Relaxed surfaces of PoS26Be27 (P3m1)

Miller indices refer to the conventional cell with roughly a = 10.4 Å, c = 8.5 Å. A slab's termination, or an adsorbate's site, needn't be the most stable one. Unless it was free, the lattice is the bulk crystal's, which may come from another functional.

A (11-20) slab (54 Be, 2 Po and 52 S atoms), relaxed in r2SCAN with the first 36 atoms held:
108
Lattice="8.496 0 0 0 18.0291 0 0 0 23.0243" pbc="T T F"
Be 0.793 16.906 10.409
Be 3.503 1.018 10.591
S 5.599 1.021 10.586
S 0 3.049 10.595
Be 6.366 3.012 10.62
Be 0.718 5.006 10.617
S 2.849 5.01 10.623
Be 3.583 7.001 10.637
S 5.693 7.005 10.631
Be 6.366 9.011 10.626
Be 0.7 11.023 10.629
S 2.807 11.026 10.634
Be 3.532 13.022 10.618
S 5.654 13.02 10.621
S 0 14.981 10.594
Be 6.366 15.021 10.613
S 2.876 17.004 10.579
S 0 9.014 10.67
Be 6.093 0 12.355
Po 8.488 0 12.355
S 2.876 2.051 12.355
Be 0.793 2.246 12.355
Be 3.583 4.027 12.355
S 5.693 4.019 12.355
S 0.029 6.01 12.355
Be 6.415 6.01 12.355
Be 0.718 8.017 12.355
S 2.849 8.009 12.355
Be 3.532 10.014 12.355
S 5.654 10.017 12.355
Be 6.358 12.019 12.355
S 8.474 12.019 12.355
Be 0.7 14.011 12.355
S 2.807 14.006 12.355
Be 3.503 15.992 12.355
S 5.599 15.987 12.355
Po 0.058 8.916 6.53
S 5.665 0.985 7.099
S 8.473 2.994 7.098
S 2.791 4.964 7.12
S 5.57 6.92 7.127
S 2.96 11.045 7.125
S 5.743 13.008 7.107
S 0.065 14.974 7.09
S 2.881 16.995 7.088
Be 6.34 8.733 7.487
Be 0.992 10.93 7.474
Be 0.914 16.765 7.495
Be 3.711 0.749 7.555
Be 6.523 2.757 7.562
Be 0.839 4.757 7.579
Be 3.63 6.727 7.6
Be 3.8 12.808 7.585
Be 6.609 14.772 7.558
Be 6.362 0.008 8.822
S 8.491 0.005 8.792
Be 0.685 2.017 8.814
Be 3.512 4.014 8.846
Be 6.384 12.022 8.837
Be 0.717 14.006 8.838
Be 3.578 16.029 8.82
S 2.792 2.019 8.873
S 5.635 4.015 8.902
Be 6.341 6.013 8.855
S 8.466 6.032 8.914
Be 0.71 8.005 8.897
S 2.815 8.033 8.937
Be 3.533 10.043 8.877
S 5.651 10.018 8.914
S 0.015 12.016 8.895
S 2.846 14.044 8.895
S 5.69 16.034 8.877
S 5.597 1.03 14.127
Be 6.36 3.031 14.135
S 8.488 3.084 14.118
S 2.834 5.036 14.081
Be 3.545 7.029 14.131
S 5.667 7.026 14.072
Be 6.364 9.024 14.125
S 8.487 9.026 14.072
Be 0.693 11.018 14.126
S 2.815 11.026 14.075
Be 3.529 13.019 14.133
S 5.652 13.023 14.083
S 0.001 14.976 14.142
Be 6.368 15.019 14.146
S 2.854 17.012 14.148
Be 3.498 1.028 14.181
Be 0.709 5.061 14.166
Be 0.769 16.924 14.406
Be 0.861 1.765 15.436
Be 3.714 3.768 15.418
Be 6.555 5.77 15.417
Be 0.89 7.78 15.417
Be 3.717 9.762 15.404
Be 6.552 11.748 15.411
Be 0.9 13.696 15.444
Be 3.768 15.734 15.442
Be 6.555 17.775 15.429
S 2.817 2.009 15.892
S 5.677 3.997 15.87
S 0.015 6.023 15.892
S 2.853 7.994 15.864
S 5.676 9.983 15.861
S 0.018 11.937 15.887
S 2.867 13.963 15.882
S 5.721 15.98 15.886
S 8.488 0.011 16.007

A (11-20) slab (54 Be, 2 Po and 52 S atoms), relaxed in r2SCAN:
108
Lattice="8.496 0 0 0 18.0291 0 0 0 23.3946" pbc="T T F"
S 0.031 5.76 7.215
S 2.988 7.92 7.19
S 5.538 10.143 7.192
S 8.433 12.244 7.198
S 5.654 3.948 7.345
S 2.809 14.124 7.309
S 8.475 0.025 7.355
S 2.817 1.985 7.368
Be 1.042 7.485 7.411
S 5.646 16.087 7.351
Be 6.548 5.718 7.737
Be 3.618 9.827 7.665
Be 6.486 11.888 7.713
Be 0.834 13.958 7.74
Be 0.857 1.776 7.835
Be 3.696 3.745 7.812
Be 3.688 15.87 7.813
Be 6.52 17.84 7.839
Po 8.462 9.062 8.82
Be 6.066 9.081 8.93
Be 0.718 11.353 8.926
Be 3.52 6.994 9.005
S 2.802 11.135 9.035
Be 3.516 13.125 9.016
Be 3.5 1.05 9.116
Be 6.335 3.028 9.103
Be 0.684 4.979 9.054
S 2.794 5.016 9.13
S 5.614 7.007 9.054
S 5.625 13.124 9.096
Be 6.341 15.116 9.072
Be 0.664 17.116 9.099
S 5.622 1.047 9.197
S 8.454 3.011 9.191
S 8.455 15.133 9.155
S 2.79 17.099 9.177
Be 6.347 6.05 10.833
S 8.473 6.013 10.802
S 2.84 8.036 10.775
Be 3.472 10.08 10.798
S 5.581 10.076 10.754
Be 6.326 12.083 10.807
S 8.457 12.106 10.767
S 2.803 14.078 10.815
Be 6.333 0.045 10.942
S 8.466 0.04 10.886
Be 0.671 2.041 10.941
S 2.786 2.048 10.883
Be 3.508 4.044 10.892
S 5.633 4.044 10.853
Be 0.744 7.965 10.892
Be 0.674 14.083 10.866
Be 3.528 16.075 10.897
S 5.645 16.075 10.866
Be 0.674 5.068 12.528
Be 3.528 7.061 12.498
S 5.645 7.06 12.529
Be 6.333 9.06 12.453
S 8.466 9.055 12.508
Be 0.671 11.055 12.453
S 2.786 11.063 12.512
Be 3.508 13.059 12.502
S 5.633 13.059 12.542
Be 0.744 16.979 12.503
Be 3.472 1.065 12.597
S 5.581 1.062 12.64
Be 6.326 3.068 12.588
S 8.457 3.092 12.628
S 2.803 5.063 12.58
S 8.473 15.027 12.593
Be 6.347 15.064 12.562
S 2.84 17.05 12.62
S 8.455 6.118 14.239
S 2.79 8.084 14.218
S 5.622 10.062 14.197
S 8.454 12.025 14.204
S 5.625 4.11 14.299
Be 6.341 6.102 14.322
Be 0.664 8.101 14.296
Be 3.5 10.065 14.278
Be 6.335 12.043 14.291
Be 0.684 13.994 14.34
S 2.794 14.03 14.265
S 5.614 16.022 14.34
S 2.802 2.121 14.36
Be 3.516 4.11 14.379
Be 3.52 16.009 14.39
Be 6.066 0.067 14.465
Be 0.718 2.339 14.469
Po 8.462 0.048 14.575
Be 3.688 6.855 15.582
Be 6.52 8.826 15.556
Be 0.857 10.791 15.559
Be 3.696 12.76 15.582
Be 3.618 0.812 15.73
Be 6.486 2.874 15.681
Be 0.834 4.944 15.654
Be 6.548 14.733 15.657
S 5.646 7.073 16.043
S 8.475 9.04 16.04
S 2.817 11 16.027
S 5.654 12.963 16.049
Be 1.042 16.5 15.983
S 2.809 5.11 16.085
S 5.538 1.128 16.203
S 8.433 3.229 16.196
S 0.031 14.774 16.18
S 2.988 16.934 16.205

A (01-11) slab (54 Be, 2 Po and 52 S atoms), relaxed in r2SCAN with the first 41 atoms held:
108
Lattice="10.4091 0 0 5.2045 12.3872 0 0 0 26.1851" pbc="T T F"
S 5.205 7.04 10.842
S 8.689 7.022 10.765
S 12.13 7.022 10.765
Be 3.467 3.41 11.299
Be 6.943 3.41 11.299
Be 10.409 3.404 11.279
S 1.761 2.218 11.435
S 8.648 2.218 11.435
S 5.205 2.207 11.486
Be 5.205 10.739 11.777
Be 8.681 10.929 11.973
Be 12.137 10.929 11.973
S 6.973 9.658 12.118
S 10.409 9.708 12.145
S 13.845 9.658 12.118
Be 5.205 6.087 12.712
Be 8.672 6.067 12.662
Be 12.146 6.067 12.662
S 10.409 4.853 12.809
S 3.473 4.868 12.852
S 6.936 4.868 12.852
Be 1.945 1.361 13.333
Be 8.464 1.361 13.333
Be 5.205 1.219 13.364
S 3.52 0.001 13.525
S 6.889 0.001 13.525
Po 5.205 12.381 13.519
Be 6.939 8.734 14.042
Be 10.409 8.734 14.03
Be 13.879 8.734 14.042
S 5.205 7.54 14.242
S 8.675 7.523 14.205
S 12.143 7.523 14.205
Be 10.409 3.885 14.678
Be 3.487 3.922 14.752
Be 6.922 3.922 14.752
S 1.776 2.719 14.915
S 5.205 2.686 14.909
S 8.633 2.719 14.915
Be 8.684 11.405 15.413
Be 12.134 11.405 15.413
Po 5.205 6.38 6.689
S 8.748 6.52 7.293
S 12.07 6.52 7.293
Be 3.314 7.578 7.507
Be 7.095 7.578 7.507
Be 10.409 7.519 7.664
S 1.745 1.694 7.964
S 5.205 1.697 7.991
S 8.664 1.694 7.964
Be 3.472 2.699 8.314
Be 6.937 2.699 8.314
Be 10.409 2.676 8.287
S 6.961 9.263 8.655
S 10.409 9.305 8.663
S 13.857 9.263 8.655
Be 5.205 10.27 8.895
Be 8.672 10.297 9.007
Be 12.146 10.297 9.007
Be 8.687 5.584 9.201
Be 12.131 5.584 9.201
Be 5.205 5.579 9.263
S 3.471 4.42 9.402
S 6.938 4.42 9.402
S 10.409 4.386 9.384
Be 1.74 0.792 9.87
Be 5.205 0.815 9.904
Be 8.669 0.792 9.87
S 5.205 11.919 9.973
S 8.676 11.958 10.087
S 12.142 11.958 10.087
Be 3.446 8.174 10.732
Be 6.963 8.174 10.732
Be 10.409 8.211 10.747
S 10.409 10.19 15.535
S 6.986 10.135 15.6
S 13.833 10.135 15.6
Be 5.205 11.207 15.667
S 10.409 5.34 16.203
Be 5.205 6.613 16.243
Be 8.681 6.594 16.21
Be 12.137 6.594 16.21
S 3.478 5.374 16.252
S 6.931 5.374 16.252
S 3.471 0.479 16.936
S 6.938 0.479 16.936
Be 1.739 1.677 16.879
Be 5.205 1.691 16.866
Be 8.671 1.677 16.879
S 10.409 0.465 17.018
Be 6.963 9.048 17.631
Be 13.855 9.048 17.631
Be 10.409 9.058 17.61
S 8.691 7.916 17.72
S 12.127 7.916 17.72
S 5.205 7.953 17.73
Be 3.471 4.017 17.79
Be 6.938 4.017 17.79
Be 10.409 4.014 17.769
S 1.733 3.14 18.36
S 5.205 3.134 18.366
S 8.676 3.14 18.36
Be 5.205 11.455 18.55
Be 8.675 11.454 18.469
Be 12.143 11.454 18.469
S 10.409 10.625 19.036
S 6.953 10.616 19.066
S 13.865 10.616 19.066

A (01-12) slab (81 Be, 3 Po and 78 S atoms), relaxed in r2SCAN with the first 59 atoms held:
162
Lattice="10.4091 0 0 0 19.9306 0 0 0 25.5939" pbc="T T F"
Be 3.476 19.026 10.758
Be 6.933 19.026 10.758
S 0 10.278 10.993
S 3.429 10.308 11.008
S 6.98 10.308 11.008
Be 5.205 11.49 11.144
Be 1.717 11.503 11.227
Be 8.692 11.503 11.227
S 5.205 2.731 11.432
S 1.761 2.757 11.388
S 8.648 2.757 11.388
Be 0 3.933 11.607
Be 3.467 3.932 11.628
Be 6.943 3.932 11.628
S 3.471 15.095 11.824
S 6.938 15.095 11.824
S 0 15.1 11.864
Be 1.735 16.298 12.044
Be 5.205 16.301 12.033
Be 8.674 16.298 12.044
S 1.721 7.532 12.241
S 8.689 7.532 12.241
S 5.205 7.525 12.32
Be 3.441 8.726 12.447
Be 6.968 8.726 12.447
Be 0 8.756 12.465
S 3.52 0.001 12.687
S 6.889 0.001 12.687
Po 0 19.927 12.679
Be 5.205 1.209 12.911
Be 1.945 1.354 12.926
Be 8.464 1.354 12.926
S 5.205 12.388 13.039
S 1.724 12.399 13.137
S 8.685 12.399 13.137
Be 3.463 13.59 13.32
Be 6.946 13.59 13.32
Be 0 13.607 13.366
S 0 4.836 13.511
S 3.473 4.837 13.557
S 6.936 4.837 13.557
Be 1.737 6.035 13.748
Be 8.672 6.035 13.748
Be 5.205 6.039 13.801
S 5.205 17.203 13.948
S 1.759 17.173 13.987
S 8.65 17.173 13.987
Be 3.479 18.412 14.176
Be 6.93 18.412 14.176
S 3.436 9.618 14.344
S 6.973 9.618 14.344
S 0 9.658 14.386
Be 5.205 10.752 14.356
Be 0 18.237 14.362
Be 1.728 10.872 14.601
Be 8.681 10.872 14.601
S 5.205 2.124 14.835
S 1.776 2.153 14.851
S 8.633 2.153 14.851
S 1.747 18.346 7.081
S 8.662 18.346 7.081
S 5.205 18.361 7.104
S 0 10.898 7.546
S 3.429 10.968 7.516
S 6.98 10.968 7.516
Be 0 19.164 7.615
Be 3.47 19.16 7.701
Be 6.939 19.16 7.701
S 1.741 3.319 7.954
S 5.205 3.315 7.98
S 8.668 3.319 7.954
Be 5.205 11.73 8.129
Be 1.705 11.774 8.15
Be 8.704 11.774 8.15
Po 5.205 7.931 8.303
S 3.482 15.612 8.341
S 6.927 15.612 8.341
S 0 15.635 8.38
Be 1.756 16.731 8.479
Be 5.205 16.744 8.487
Be 8.653 16.731 8.479
Be 0 4.161 8.553
Be 3.471 4.165 8.585
Be 6.938 4.165 8.585
S 1.704 8.141 8.791
S 8.705 8.141 8.791
Be 0 9.318 8.94
Be 3.295 9.446 8.942
Be 7.114 9.446 8.942
S 0 0.592 9.187
S 3.471 0.605 9.281
S 6.938 0.605 9.281
Be 1.737 1.785 9.367
Be 5.205 1.801 9.411
Be 8.672 1.785 9.367
S 5.205 13.009 9.738
S 1.725 13.018 9.784
S 8.684 13.018 9.784
Be 0 14.248 9.838
Be 3.466 14.234 9.805
Be 6.943 14.234 9.805
S 0 5.457 10.146
S 3.453 5.435 10.204
S 6.956 5.435 10.204
Be 1.728 6.709 10.216
Be 8.681 6.709 10.216
Be 5.205 6.58 10.32
S 1.78 17.761 10.53
S 8.63 17.761 10.53
Be 0 18.828 10.491
S 5.205 17.82 10.583
Be 0 3.28 14.864
Be 3.488 3.315 14.942
Be 6.921 3.315 14.942
S 0 14.538 15.301
S 3.491 14.5 15.268
S 6.918 14.5 15.268
Be 1.771 15.736 15.506
Be 8.638 15.736 15.506
Be 5.205 15.76 15.49
S 1.733 6.984 15.681
S 5.205 6.989 15.713
S 8.676 6.984 15.681
Be 0 8.204 15.913
Be 3.473 8.201 15.915
Be 6.936 8.201 15.915
S 3.47 19.358 16.117
S 6.939 19.358 16.117
S 0 19.332 16.219
Be 0 12.829 16.293
Be 1.74 0.594 16.358
Be 5.205 0.601 16.352
Be 8.67 0.594 16.358
S 1.746 11.824 16.607
S 8.663 11.824 16.607
Be 3.434 13.02 16.6
Be 6.975 13.02 16.6
Be 1.734 5.29 16.721
Be 8.675 5.29 16.721
Be 5.205 5.312 16.772
S 0 4.284 17.016
S 3.475 4.311 17.073
S 6.934 4.311 17.073
Be 3.47 17.592 17.144
Be 6.939 17.592 17.144
Be 0 17.564 17.211
S 5.205 16.596 17.435
S 1.751 16.566 17.457
S 8.658 16.566 17.457
Be 1.732 10.012 17.578
Be 8.677 10.012 17.578
S 3.469 9.039 17.833
S 6.94 9.039 17.833
Be 5.205 10.086 17.823
S 0 9.028 17.864
Be 0 2.465 17.983
Be 3.472 2.466 17.992
Be 6.938 2.466 17.992
Po 5.205 12.532 18.218
S 1.737 1.507 18.293
S 5.205 1.498 18.29
S 8.672 1.507 18.293

A (10-10) slab (54 Be, 2 Po and 52 S atoms), relaxed in r2SCAN with the first 60 atoms held:
108
Lattice="8.496 0 0 0 10.4091 0 0 0 33.2833" pbc="T T F"
Be 3.503 0 12.077
S 5.599 0 12.072
Be 3.583 3.487 12.101
S 5.693 3.481 12.104
Be 3.583 6.922 12.101
S 5.693 6.928 12.104
Be 0.793 1.945 12.991
Be 0.793 8.464 12.991
S 2.876 1.776 13.089
Be 0.718 5.205 13.116
S 2.849 5.205 13.109
S 2.876 8.633 13.089
Be 6.093 0 14.114
Po 8.488 0 14.114
S 0 3.52 14.113
Be 6.366 3.476 14.11
S 0 6.889 14.113
Be 6.366 6.933 14.11
Be 3.503 1.764 15.132
S 5.599 1.768 15.135
Be 3.532 5.205 15.113
S 5.654 5.205 15.117
Be 3.503 8.645 15.132
S 5.599 8.641 15.135
Be 0.7 3.479 16.123
S 2.807 3.484 16.125
Be 0.7 6.93 16.123
S 2.807 6.925 16.125
S 2.876 0 16.165
Be 0.793 0 16.36
Be 6.366 1.735 17.126
Be 6.358 5.205 17.119
S 8.474 5.205 17.119
Be 6.366 8.674 17.126
S 0 1.759 17.163
S 0 8.65 17.163
Be 3.583 0 18.141
S 5.693 0 18.133
Be 3.532 3.468 18.121
S 5.654 3.471 18.12
Be 3.532 6.941 18.121
S 5.654 6.938 18.12
Be 0.718 1.738 19.12
S 2.849 1.732 19.124
Be 0.7 5.205 19.111
S 2.807 5.205 19.105
Be 0.718 8.671 19.12
S 2.849 8.677 19.124
S 0.029 0 20.124
Be 6.415 0 20.124
S 0 3.444 20.081
Be 6.366 3.463 20.12
Be 6.366 6.946 20.12
S 0 6.965 20.081
Be 3.583 1.717 21.115
S 5.693 1.724 21.119
Be 3.503 5.205 21.092
S 5.599 5.205 21.087
Be 3.583 8.692 21.115
S 5.693 8.685 21.119
S 2.844 5.205 7.085
Be 0.952 5.205 7.582
S 0.029 3.416 8.042
S 0.029 6.993 8.042
Be 6.602 3.487 8.565
Be 6.602 6.922 8.565
Be 3.513 5.205 8.917
S 5.707 1.731 9.062
S 5.664 5.205 9.11
S 5.707 8.678 9.062
Be 3.777 1.833 9.509
Be 3.777 8.576 9.509
S 2.832 0 10
Be 0.711 3.482 9.98
Be 0.711 6.927 9.98
S 2.839 3.497 10.124
S 2.839 6.912 10.124
Be 0.841 0 10.511
S 0.004 1.772 11.042
S 0.004 8.637 11.042
Be 6.342 1.733 11.054
S 0.033 5.205 11.102
Be 6.411 5.205 11.111
Be 6.342 8.676 11.054
Be 0.709 0 22.077
S 2.84 0 22.133
Be 0.725 3.427 22.09
S 2.827 3.435 22.057
Be 0.725 6.982 22.09
S 2.827 6.974 22.057
S 8.462 1.701 23.077
Be 6.318 1.85 23.104
Be 6.318 8.559 23.104
S 8.462 8.708 23.077
Be 6.163 5.205 23.184
Po 0.135 5.205 23.68
Be 3.658 3.021 23.872
Be 3.658 7.388 23.872
S 5.572 0 24.021
Be 3.41 0 24.217
S 5.574 3.439 24.177
S 5.574 6.97 24.177
Be 0.899 1.402 24.849
Be 0.899 9.007 24.849
S 2.812 1.752 25.196
S 2.812 8.658 25.196
Be 6.897 0 25.375
S 0.11 0 26.195
